Relaxed structures from a DFT study of P on Hf's site in HfZrO4 (P21)

They can include metastable forms and reference structures, such as a clean host or a free molecule. Learned potentials proposed many of the starting structures, and made any amorphous part.

A periodic cell (Hf15O64PZr16, charge +1), relaxed in r2SCAN:
96
Lattice="-0.0046 0 10.5321 10.0993 0 5.2652 -0.0023 10.1551 5.266" pbc="T T T"
O 0.216 1.144 0.728
O 2.081 0.474 1.844
Zr 1.197 2.458 2.379
O 2.874 3.203 3.293
O 0.037 1.276 3.64
O 5.208 1.259 3.851
O 0.199 6.465 3.904
O 0.2 3.844 4.048
O 2.778 0.775 4.479
O 7.848 0.752 4.538
O 2.828 5.831 4.554
Hf 3.852 2.532 5.085
Hf 6.224 0.023 5.441
Hf 1.151 5.108 5.439
O 2.21 3.342 5.942
O 2.177 8.524 5.931
O 7.239 3.26 5.974
O 4.838 1.254 6.445
O 4.895 6.333 6.465
O 4.864 3.796 6.689
O 7.26 0.793 7.149
O 2.165 0.734 7.17
O 7.25 5.816 7.179
O 2.196 5.872 7.154
Zr 6.215 2.546 7.732
Zr 1.168 2.565 7.683
Zr 1.188 7.626 7.816
Zr 6.294 7.6 7.768
Zr 3.865 5.072 8.06
Zr 8.938 5.098 8.094
Zr 3.892 10.123 8.067
O 2.864 3.237 8.626
O 7.876 3.342 8.627
O 2.912 8.312 8.628
O 8.034 8.336 8.676
O 5.036 1.232 9.126
O 5.239 6.326 9.119
O 0.182 6.364 9.156
O 0.191 3.851 9.329
O 5.225 3.793 9.351
O 0.158 8.877 9.419
O 5.272 8.874 9.357
O 7.772 0.792 9.78
O 2.832 5.824 9.821
O 7.925 5.88 9.845
O 2.446 0.592 9.951
Hf 8.907 2.549 10.298
Hf 3.859 2.563 10.376
Hf 3.903 7.582 10.368
Hf 9.003 7.743 10.429
Hf 1.173 5.049 10.696
Hf 6.275 5.066 10.686
Hf 1.196 10.118 10.695
O 2.226 3.316 11.241
O 7.259 3.284 11.243
O 2.264 8.38 11.258
O 7.341 8.448 11.338
O 9.926 1.239 11.514
O 4.772 1.241 11.725
O 4.876 6.334 11.724
O 9.912 6.418 11.77
O 4.867 3.791 11.93
O 9.896 3.839 11.916
O 4.887 8.878 11.97
O 10.065 8.984 12.023
O 7.179 0.759 12.433
O 2.17 5.796 12.445
O 7.207 5.8 12.456
Zr 6.229 2.562 13.014
Zr 1.255 7.583 13.016
Zr 6.214 7.585 13.026
Zr 8.874 0.026 13.267
Zr 3.858 5.053 13.327
Zr 8.912 5.099 13.345
Zr 3.793 10.096 13.313
Zr 8.808 10.062 13.356
O 7.862 3.351 13.921
O 2.932 8.272 13.883
O 9.96 1.495 14.013
O 7.919 8.303 13.951
O 5.208 6.328 14.399
O 5.192 3.804 14.612
O 5.238 8.855 14.644
O 0.343 9.216 14.924
O 7.886 5.856 15.114
Hf 8.952 2.478 15.553
Hf 3.882 7.582 15.654
Hf 8.926 7.585 15.706
Hf 6.247 5.031 15.973
Hf 6.174 10.154 15.985
P 1.328 10.01 16.161
O 7.312 8.439 16.581
O 9.92 6.296 17.023
O 9.884 3.688 17.205
O 4.887 8.846 17.24
O 9.992 8.853 17.311

A periodic cell (Hf15O64PZr16, charge -1), relaxed in r2SCAN:
96
Lattice="-0.0046 0 10.5321 10.0993 0 5.2652 -0.0023 10.1551 5.266" pbc="T T T"
O 2.179 0.65 1.836
Zr 1.109 2.558 2.439
O 2.877 3.231 3.334
O 0.236 1.263 3.887
O 5.259 1.269 3.872
O 0.207 6.319 3.879
O 0.19 3.8 4.056
O 2.862 0.738 4.536
O 7.885 0.739 4.588
O 2.853 5.836 4.567
Hf 3.87 2.541 5.089
Hf 1.172 0.013 5.425
Hf 1.174 5.074 5.429
O 2.215 3.298 5.969
O 7.251 3.255 5.968
O 2.298 8.558 5.967
O 4.867 6.328 6.439
O 4.831 1.262 6.455
O 9.69 1.429 6.676
O 4.877 3.795 6.682
O 7.126 0.645 7.233
O 2.158 0.694 7.23
O 2.182 5.846 7.16
O 7.21 5.78 7.185
Zr 6.244 2.523 7.734
Zr 1.155 2.552 7.745
Zr 1.132 7.649 7.736
Zr 6.246 7.608 7.738
Zr 8.95 0.022 8.019
Zr 3.858 5.068 8.05
Zr 8.916 5.105 8.079
Zr 3.936 10.14 8.105
O 2.901 3.205 8.629
O 7.932 3.268 8.612
O 2.874 8.335 8.607
O 7.869 8.348 8.639
O 0.016 1.41 8.986
O 5.194 1.277 9.138
O 5.216 6.339 9.107
O 0.184 6.382 9.133
O 5.251 3.817 9.342
O 0.206 3.861 9.337
O 0.2 8.909 9.317
O 5.216 8.884 9.346
O 7.897 0.76 9.816
O 2.846 5.803 9.819
O 7.902 5.84 9.829
O 2.968 0.592 9.987
Hf 8.928 2.533 10.359
Hf 3.909 2.573 10.396
Hf 3.853 7.599 10.36
Hf 8.983 7.679 10.355
Hf 6.244 0.011 10.712
Hf 1.161 5.106 10.715
Hf 6.244 5.092 10.693
Hf 6.236 10.145 10.715
O 2.198 3.262 11.231
O 7.253 3.284 11.23
O 7.239 8.343 11.226
O 2.201 8.363 11.236
O 9.933 1.283 11.685
O 4.853 6.339 11.712
O 9.928 6.338 11.717
O 4.864 1.276 11.758
O 4.87 3.806 11.935
O 9.91 3.816 11.934
O 4.854 8.872 11.94
O 9.841 8.803 11.991
O 7.224 0.732 12.447
O 2.157 5.783 12.455
O 7.209 5.781 12.454
Zr 6.257 2.552 13.009
Zr 6.258 7.624 12.985
Zr 1.148 7.667 13.013
Zr 8.958 0 13.347
Zr 3.844 5.077 13.324
Zr 8.918 5.094 13.341
Zr 3.876 10.128 13.306
O 7.904 3.315 13.898
O 2.923 8.292 13.87
O 7.922 8.308 13.898
O 5.236 6.341 14.379
O 0.133 8.815 14.442
O 5.22 3.81 14.605
O 5.269 8.884 14.6
O 7.907 5.828 15.111
Hf 8.961 2.494 15.632
Hf 3.936 7.6 15.593
Hf 8.922 7.651 15.622
Hf 6.248 5.045 15.963
P 1.73 10.122 16.147
O 7.249 8.37 16.507
O 9.898 6.395 17.011
O 9.898 8.92 17.133
O 9.942 3.891 17.196
O 4.889 8.88 17.21

A periodic cell (Hf15O64PZr16, atomic moments summing to 0.7 μB), relaxed in r2SCAN:
96
Lattice="-0.0046 0 10.5321 10.0993 0 5.2652 -0.0023 10.1551 5.266" pbc="T T T"
O 2.093 0.552 1.794
Zr 1.077 2.577 2.444
O 2.864 3.212 3.317
O 0.207 1.272 3.879
O 5.25 1.271 3.874
O 0.201 6.358 3.888
O 0.181 3.819 4.055
O 2.836 0.738 4.503
O 7.881 0.744 4.581
O 2.851 5.829 4.564
Hf 3.85 2.545 5.084
Hf 1.155 0.022 5.429
Hf 6.233 0.006 5.447
Hf 1.167 5.089 5.439
O 2.256 8.525 5.906
O 7.233 3.247 5.98
O 2.202 3.311 5.968
O 4.815 1.258 6.445
O 4.877 6.321 6.435
O 9.708 1.413 6.643
O 4.865 3.79 6.691
O 2.15 0.708 7.214
O 7.116 0.656 7.237
O 7.208 5.792 7.184
O 2.172 5.858 7.161
Zr 6.224 2.519 7.745
Zr 1.143 2.565 7.747
Zr 6.251 7.612 7.73
Zr 1.113 7.632 7.784
Zr 8.94 0.027 8.018
Zr 3.849 5.074 8.043
Zr 8.909 5.128 8.089
Zr 3.948 10.133 8.126
O 2.881 3.216 8.639
O 7.914 3.286 8.615
O 2.875 8.33 8.582
O 7.925 8.333 8.618
O 0.027 1.409 9.006
O 5.095 1.268 9.143
O 5.21 6.344 9.097
O 0.172 6.381 9.149
O 5.238 3.819 9.345
O 0.189 3.866 9.337
O 0.184 8.911 9.338
O 5.226 8.888 9.328
O 7.857 0.78 9.805
O 2.834 5.808 9.82
O 7.9 5.857 9.836
O 2.767 0.556 9.954
Hf 8.91 2.544 10.354
Hf 3.891 2.605 10.397
Hf 3.847 7.593 10.353
Hf 9.004 7.707 10.359
Hf 6.219 0.018 10.712
Hf 1.148 5.107 10.72
Hf 6.242 5.099 10.688
O 2.171 3.254 11.24
O 7.236 3.285 11.233
O 2.204 8.379 11.233
O 7.265 8.371 11.228
O 4.79 1.263 11.75
O 9.91 1.292 11.69
O 4.85 6.343 11.704
O 9.912 6.366 11.737
O 4.851 3.806 11.924
O 9.896 3.833 11.933
O 4.863 8.872 11.919
O 9.924 8.864 11.972
O 7.191 0.732 12.449
O 2.146 5.787 12.456
O 7.194 5.78 12.453
Zr 6.24 2.555 13.008
Zr 6.265 7.623 12.974
Zr 1.153 7.676 13.018
Zr 8.949 0.022 13.349
Zr 3.831 5.071 13.316
Zr 8.898 5.097 13.347
Zr 3.859 10.108 13.263
O 7.884 3.316 13.899
O 2.941 8.274 13.852
O 7.945 8.3 13.872
O 5.233 6.341 14.368
O 0.206 8.893 14.512
O 5.201 3.809 14.604
O 5.276 8.887 14.58
O 7.894 5.834 15.115
Hf 8.952 2.504 15.632
Hf 3.982 7.565 15.564
Hf 8.907 7.651 15.636
Hf 6.248 5.027 15.966
P 1.778 10.005 16.198
O 7.235 8.384 16.498
O 9.894 6.403 17.018
O 9.917 3.895 17.201
O 4.858 8.871 17.19
O 9.902 8.925 17.163

A periodic cell (Hf15O64PZr16, charge +1), relaxed in r2SCAN:
96
Lattice="-0.0046 0 10.5321 10.0993 0 5.2652 -0.0023 10.1551 5.266" pbc="T T T"
O 1.885 0.34 1.58
Zr 1.064 2.519 2.388
O 2.873 3.149 3.264
O 5.229 1.227 3.829
O 0.216 1.257 3.863
O 0.247 6.508 3.893
O 0.215 3.854 4.014
O 2.816 0.693 4.429
O 2.9 5.766 4.536
O 7.866 0.738 4.554
Hf 3.846 2.495 5.046
Hf 1.217 5.066 5.429
O 2.211 3.275 5.93
O 2.313 8.32 5.898
O 7.244 3.214 5.976
O 4.82 1.227 6.412
O 4.949 6.29 6.449
O 9.643 1.376 6.636
O 4.892 3.754 6.683
O 7.106 0.609 7.234
O 2.19 0.709 7.167
O 2.207 5.79 7.162
O 7.288 5.816 7.162
Zr 1.164 2.538 7.712
Zr 6.262 2.488 7.743
Zr 1.155 7.566 7.819
Zr 6.347 7.608 7.752
Zr 3.9 5.037 8.035
Zr 8.973 5.158 8.089
Zr 3.916 10.077 8.067
O 2.893 3.188 8.621
O 7.928 3.325 8.606
O 2.911 8.292 8.573
O 8.113 8.351 8.671
O 5.086 1.236 9.124
O 0.188 6.333 9.135
O 5.273 6.32 9.092
O 0.198 3.834 9.306
O 5.255 3.785 9.338
O 5.271 8.871 9.281
O 0.165 8.869 9.432
O 7.833 0.811 9.785
O 2.868 5.779 9.804
O 7.95 5.867 9.843
O 2.727 0.42 9.855
Hf 8.931 2.556 10.325
Hf 3.917 7.556 10.326
Hf 3.897 2.564 10.366
Hf 9.007 7.68 10.477
Hf 1.174 5.042 10.666
Hf 6.281 5.066 10.671
Hf 1.169 10.145 10.707
Hf 6.231 10.148 10.698
O 2.165 3.178 11.199
O 7.258 3.271 11.233
O 2.268 8.338 11.195
O 7.256 8.334 11.222
O 9.893 1.252 11.646
O 4.757 1.205 11.718
O 4.875 6.296 11.699
O 9.956 6.297 11.731
O 4.861 3.759 11.899
O 9.913 3.791 11.901
O 4.876 8.835 11.891
O 9.84 8.714 12.135
O 7.185 0.737 12.427
O 2.184 5.723 12.415
O 7.232 5.775 12.431
Zr 1.313 7.552 12.931
Zr 6.232 2.54 13.003
Zr 6.276 7.599 12.973
Zr 3.879 10.082 13.231
Zr 8.892 0.073 13.295
Zr 3.877 5.013 13.307
Zr 8.914 5.051 13.322
Zr 8.925 10.152 13.319
O 2.987 8.218 13.84
O 7.866 3.306 13.898
O 7.907 8.281 13.937
O 10.091 1.426 14.204
O 5.283 6.286 14.364
O 5.205 3.77 14.594
O 5.298 8.851 14.575
O 7.921 5.801 15.108
O 0.52 9.279 15.116
Hf 8.95 2.484 15.617
Hf 4.049 7.499 15.57
Hf 8.907 7.587 15.649
Hf 6.209 10.15 15.945
Hf 6.279 4.978 15.964
P 1.751 9.732 15.984
O 7.335 8.437 16.57
O 9.962 6.365 16.985
O 9.928 3.868 17.178
O 4.919 8.819 17.181
O 10.051 8.908 17.367

A periodic cell (Hf31O128PZr32, charge +1), relaxed in r2SCAN:
192
Lattice="10.1016 -10.1551 -0.0009 -10.1016 -10.1551 0.0009 -10.097 0 -10.5312" pbc="T T T"
Hf -13.92 -15.281 -10.354
Hf -8.93 -15.196 -10.363
Hf -13.986 -10.138 -10.351
Hf -13.942 -5.037 -10.357
P -18.45 -10.548 -10.322
Hf -8.925 -10.129 -10.347
Hf -3.888 -10.136 -10.334
Hf -8.887 -5.054 -10.337
O -7.803 -1.801 -9.878
O -7.925 -17.084 -9.829
O -2.86 -11.952 -9.808
O -12.931 -11.909 -9.816
O -7.901 -11.945 -9.83
O -12.953 -6.859 -9.815
O -7.895 -6.855 -9.825
O -2.848 -6.887 -9.809
O -5.24 -13.964 -9.329
O -10.287 -13.917 -9.32
O -15.447 -8.905 -9.31
O -10.316 -8.866 -9.337
O -5.273 -8.874 -9.332
O -10.264 -3.837 -9.309
O -5.192 -3.833 -9.342
O -5.24 -16.503 -9.146
O -10.263 -16.419 -9.133
O -15.321 -11.448 -9.14
O -10.271 -11.395 -9.096
O -5.254 -11.42 -9.124
O -0.455 -8.743 -9.142
O -5.218 -6.351 -9.104
O -10.275 -6.341 -9.123
O -8.232 -19.942 -8.936
O -0.272 -11.571 -8.925
O -12.971 -14.509 -8.603
O -7.941 -14.513 -8.606
O -2.885 -14.513 -8.597
O -13.03 -9.432 -8.606
O -7.947 -9.433 -8.602
O -7.904 -4.327 -8.606
O -2.979 -9.504 -8.548
Zr -9.04 -17.772 -8.125
Zr -13.936 -12.695 -8.062
Zr -8.911 -12.668 -8.057
Zr -13.971 -7.599 -8.054
Zr -8.92 -7.599 -8.052
Zr -3.871 -12.666 -8.046
Zr -3.854 -7.62 -8.045
Zr -8.961 -2.559 -7.953
Zr -11.276 -15.194 -7.72
Zr -6.255 -15.238 -7.739
Zr -16.299 -10.197 -7.697
Zr -11.296 -10.126 -7.725
Zr -6.236 -10.132 -7.729
Zr -1.176 -10.133 -7.731
Zr -11.295 -5.076 -7.727
Zr -6.213 -5.072 -7.724
O -7.235 -17.123 -7.238
O -12.263 -11.972 -7.159
O -7.208 -11.978 -7.184
O -12.273 -6.9 -7.189
O -7.21 -6.886 -7.178
O -2.174 -6.856 -7.16
O -7.206 -1.823 -7.192
O -2.211 -11.988 -7.115
O -4.871 -13.969 -6.673
O -9.91 -13.948 -6.655
O -14.973 -8.893 -6.672
O -9.931 -8.874 -6.691
O -4.889 -8.866 -6.655
O -4.861 -3.79 -6.662
O 0.218 -8.888 -6.628
O -9.934 -3.81 -6.641
O -9.91 -16.499 -6.492
O -4.878 -16.506 -6.472
O -14.969 -11.397 -6.469
O -4.86 -11.407 -6.457
O -9.907 -6.333 -6.457
O -9.921 -11.404 -6.41
O 0.18 -11.428 -6.39
O -4.857 -6.325 -6.432
O 2.809 -9.426 -6.085
O -7.249 -14.508 -5.972
O -2.2 -14.5 -5.955
O -12.319 -9.389 -5.973
O -7.262 -9.387 -5.957
O -2.209 -9.36 -5.953
O -7.258 -4.307 -5.956
O -2.199 -4.295 -5.944
Hf -6.252 -17.776 -5.475
Hf -6.197 -12.703 -5.457
Hf -11.264 -12.681 -5.404
Hf -1.195 -12.688 -5.406
Hf -11.276 -7.597 -5.433
Hf -6.226 -7.598 -5.422
Hf -1.182 -7.594 -5.424
Hf -6.216 -2.545 -5.409
Hf -8.935 -15.244 -5.122
Hf -3.878 -15.236 -5.098
Hf -13.977 -10.127 -5.081
Hf -8.918 -10.137 -5.082
Hf -3.872 -10.125 -5.105
Hf 1.153 -10.133 -5.076
Hf -8.925 -5.069 -5.072
Hf -3.865 -5.067 -5.072
O -2.861 -17.023 -4.568
O -7.85 -11.935 -4.576
O 2.234 -11.92 -4.55
O 2.184 -6.887 -4.593
O -7.893 -6.841 -4.559
O -2.837 -11.907 -4.535
O -2.85 -6.857 -4.531
O -2.782 -1.726 -4.499
O -5.238 -13.954 -4.065
O -10.28 -8.872 -4.133
O -5.24 -8.872 -4.066
O 4.836 -8.884 -4.093
O -0.161 -3.78 -4.061
O -0.175 -13.935 -4.046
O -0.214 -8.858 -4.044
O -5.21 -3.783 -4.043
O -5.241 -16.497 -3.867
O -0.2 -16.478 -3.857
O -5.216 -11.416 -3.874
O -0.186 -6.306 -3.859
O -0.168 -11.394 -3.828
O 4.922 -11.419 -3.839
O -5.219 -6.334 -3.826
O -10.177 -11.39 -3.714
O -7.933 -14.551 -3.367
O -2.876 -14.495 -3.361
O 2.17 -9.415 -3.367
O -2.882 -19.542 -3.349
O 2.174 -14.511 -3.328
O -7.927 -9.426 -3.309
O -2.911 -9.429 -3.321
O -2.849 -4.314 -3.325
Zr -3.876 -17.731 -2.786
Zr -8.801 -12.733 -2.846
Zr -3.823 -12.674 -2.813
Zr 1.193 -12.66 -2.785
Zr -8.933 -7.571 -2.791
Zr -3.857 -7.6 -2.767
Zr 1.176 -7.577 -2.803
Zr -3.792 -2.494 -2.745
Zr -6.212 -15.237 -2.472
Zr -6.224 -10.184 -2.535
Zr -11.305 -10.055 -2.469
Zr -1.186 -10.117 -2.454
Zr 3.869 -10.14 -2.473
Zr -6.221 -5.055 -2.452
Zr -1.177 -15.196 -2.441
Zr -1.149 -4.984 -2.425
O -2.229 -16.96 -1.891
O -7.123 -12.059 -1.946
O -2.137 -11.965 -1.912
O 2.91 -11.976 -1.911
O -7.2 -6.94 -1.882
O 2.882 -6.894 -1.93
O -2.161 -6.832 -1.905
O -1.993 -1.771 -1.837
O -10.118 -8.686 -1.574
O -4.821 -13.975 -1.414
O 0.201 -13.911 -1.381
O -4.999 -8.879 -1.379
O 5.212 -8.871 -1.416
O 0.166 -8.827 -1.397
O -4.841 -3.79 -1.399
O 0.224 -3.61 -1.355
O -4.882 -16.49 -1.187
O 0.201 -16.428 -1.194
O -4.797 -11.421 -1.219
O 0.197 -11.372 -1.182
O 5.28 -11.415 -1.193
O -4.842 -6.325 -1.175
O 0.202 -6.252 -1.2
O 2.875 -14.499 -0.685
O -2.188 -14.446 -0.682
O -9.578 -10.982 -0.665
O 2.835 -9.402 -0.71
O 7.854 -9.387 -0.688
O -2.252 -9.348 -0.711
O -2.163 -4.272 -0.663
O 2.882 -4.334 -0.71
O -7.363 -9.716 -0.64
Hf -1.155 -17.789 -0.168
Hf -6.067 -12.766 -0.22
Hf -1.157 -12.656 -0.157
Hf 3.888 -12.682 -0.155
Hf -1.171 -7.567 -0.167
Hf 3.867 -7.612 -0.167
Hf -6.201 -7.543 -0.133
Hf -1.123 -2.453 -0.032

A periodic cell (Hf31O128PZr32, charge -1), relaxed in r2SCAN:
192
Lattice="10.1016 -10.1551 -0.0009 -10.1016 -10.1551 0.0009 -10.097 0 -10.5312" pbc="T T T"
Hf -13.943 -15.26 -10.367
Hf -8.93 -15.211 -10.359
Hf -3.872 -10.171 -10.353
Hf -13.965 -10.142 -10.355
Hf -8.919 -10.143 -10.368
Hf -13.954 -5.052 -10.365
Hf -8.917 -5.072 -10.373
P -18.451 -10.18 -10.175
O -7.89 -17.043 -9.825
O -2.863 -11.972 -9.835
O -12.927 -11.932 -9.829
O -7.9 -11.949 -9.838
O -17.895 -11.729 -9.828
O -12.943 -6.867 -9.83
O -7.88 -6.857 -9.826
O -2.833 -6.886 -9.826
O -5.208 -3.807 -9.352
O -5.24 -13.963 -9.339
O -10.287 -13.921 -9.329
O -15.322 -8.867 -9.297
O -10.286 -8.87 -9.344
O -5.258 -8.88 -9.337
O -10.27 -3.818 -9.348
O -5.225 -16.495 -9.133
O -10.24 -16.418 -9.126
O -0.26 -11.513 -9.055
O -15.292 -11.421 -9.121
O -10.272 -11.399 -9.136
O -5.251 -11.428 -9.124
O -0.411 -8.721 -9.102
O -10.267 -6.34 -9.127
O -5.215 -6.344 -9.12
O -7.911 -19.656 -8.696
O -12.975 -14.522 -8.612
O -7.931 -14.507 -8.608
O -2.889 -14.532 -8.602
O -2.963 -9.509 -8.566
O -12.979 -9.432 -8.612
O -7.936 -9.445 -8.611
O -7.903 -4.287 -8.649
Zr -8.986 -17.752 -8.085
Zr -13.937 -12.695 -8.068
Zr -8.913 -12.668 -8.068
Zr -3.858 -12.674 -8.068
Zr -13.95 -7.593 -8.058
Zr -8.907 -7.602 -8.066
Zr -3.842 -7.622 -8.07
Zr -8.961 -2.505 -8.054
Zr -1.152 -10.135 -7.766
Zr -11.273 -15.207 -7.723
Zr -6.241 -15.229 -7.732
Zr -16.254 -10.163 -7.684
Zr -11.271 -10.132 -7.741
Zr -6.221 -10.138 -7.734
Zr -11.276 -5.062 -7.742
Zr -6.227 -5.059 -7.748
O -7.209 -17.082 -7.195
O -12.24 -11.98 -7.193
O -7.207 -11.977 -7.184
O -2.189 -12.002 -7.152
O -12.24 -6.906 -7.196
O -7.204 -6.888 -7.194
O -2.157 -6.881 -7.177
O -7.208 -1.81 -7.191
O -4.87 -13.961 -6.673
O -9.91 -13.948 -6.658
O -9.914 -8.872 -6.699
O -4.871 -8.871 -6.665
O -9.917 -3.791 -6.682
O -4.87 -3.799 -6.684
O -14.931 -8.879 -6.648
O 0.246 -8.888 -6.615
O -9.902 -16.492 -6.47
O -4.852 -16.497 -6.468
O -14.94 -11.417 -6.464
O -9.886 -11.406 -6.489
O -4.862 -11.412 -6.455
O 0.194 -11.415 -6.452
O -9.894 -6.331 -6.466
O -4.852 -6.334 -6.46
O -7.251 -14.492 -5.964
O -2.189 -14.503 -5.963
O -12.288 -9.414 -5.97
O -7.249 -9.391 -5.965
O -2.191 -9.388 -5.966
O 2.87 -9.424 -5.994
O -7.259 -4.327 -5.98
O -2.202 -4.318 -5.962
Hf -6.227 -17.766 -5.443
Hf -11.263 -12.671 -5.434
Hf -6.225 -12.69 -5.437
Hf -1.18 -12.686 -5.441
Hf -11.263 -7.609 -5.437
Hf -6.217 -7.601 -5.436
Hf -1.167 -7.612 -5.435
Hf -6.226 -2.539 -5.442
Hf -8.928 -15.221 -5.08
Hf -3.871 -15.23 -5.098
Hf -13.954 -10.142 -5.067
Hf -8.919 -10.149 -5.108
Hf -3.863 -10.14 -5.111
Hf 1.176 -10.141 -5.094
Hf -8.923 -5.073 -5.092
Hf -3.87 -5.074 -5.094
O -2.848 -17.031 -4.576
O 2.207 -11.955 -4.569
O -7.885 -11.934 -4.555
O -2.842 -11.937 -4.557
O -7.888 -6.856 -4.567
O -2.843 -6.873 -4.56
O 2.203 -6.876 -4.57
O -2.852 -1.799 -4.571
O -5.24 -13.952 -4.071
O -0.187 -13.95 -4.071
O -10.254 -8.874 -4.132
O -5.241 -8.881 -4.074
O 4.849 -8.88 -4.068
O -5.259 -3.816 -4.079
O -0.199 -3.788 -4.053
O -0.202 -8.873 -4.05
O -5.227 -16.492 -3.862
O -0.193 -16.49 -3.864
O -10.298 -11.405 -3.931
O -5.217 -11.415 -3.858
O -0.175 -11.409 -3.864
O 4.868 -11.419 -3.866
O -5.224 -6.349 -3.852
O -0.178 -6.334 -3.862
O -2.883 -14.512 -3.354
O 2.162 -9.438 -3.355
O -2.881 -19.585 -3.347
O -7.945 -14.537 -3.341
O 2.157 -14.534 -3.336
O -7.942 -9.462 -3.29
O -2.897 -9.445 -3.34
O -2.898 -4.374 -3.339
Zr -3.854 -17.758 -2.792
Zr -3.842 -12.684 -2.806
Zr 1.183 -12.678 -2.804
Zr -8.946 -12.649 -2.78
Zr -8.942 -7.601 -2.792
Zr -3.866 -7.612 -2.795
Zr 1.183 -7.598 -2.797
Zr -3.874 -2.531 -2.794
Zr -6.239 -15.217 -2.475
Zr -1.181 -15.22 -2.451
Zr -11.244 -10.163 -2.452
Zr -6.225 -10.178 -2.491
Zr -1.177 -10.136 -2.472
Zr 3.871 -10.143 -2.47
Zr -6.239 -5.085 -2.466
Zr -1.183 -5.056 -2.454
O -2.202 -16.994 -1.901
O -7.169 -12.015 -1.93
O -2.141 -11.979 -1.93
O 2.885 -11.986 -1.925
O -7.192 -6.964 -1.898
O -2.157 -6.907 -1.923
O 2.886 -6.893 -1.92
O -2.234 -1.816 -1.895
O -10.093 -8.747 -1.561
O -4.857 -13.96 -1.413
O 0.189 -13.938 -1.399
O -9.971 -11.5 -1.357
O -4.891 -8.88 -1.399
O 0.182 -8.877 -1.406
O 5.227 -8.878 -1.411
O -4.875 -3.808 -1.411
O 0.205 -3.836 -1.391
O -4.87 -16.491 -1.193
O 0.208 -16.46 -1.193
O -4.815 -11.428 -1.201
O 0.203 -11.403 -1.206
O 5.216 -11.417 -1.194
O 0.196 -6.352 -1.198
O -4.842 -6.336 -1.189
O -2.199 -14.457 -0.697
O 2.858 -14.505 -0.702
O -2.205 -9.403 -0.705
O 2.842 -9.399 -0.712
O 7.878 -9.419 -0.68
O -2.189 -4.33 -0.699
O 2.857 -4.302 -0.699
O -7.113 -9.574 -0.528
Hf -1.136 -17.831 -0.169
Hf -6.162 -12.704 -0.201
Hf -1.16 -12.67 -0.173
Hf 3.875 -12.696 -0.168
Hf -1.17 -7.607 -0.172
Hf 3.886 -7.611 -0.171
Hf -1.122 -2.477 -0.176
Hf -6.189 -7.578 -0.132
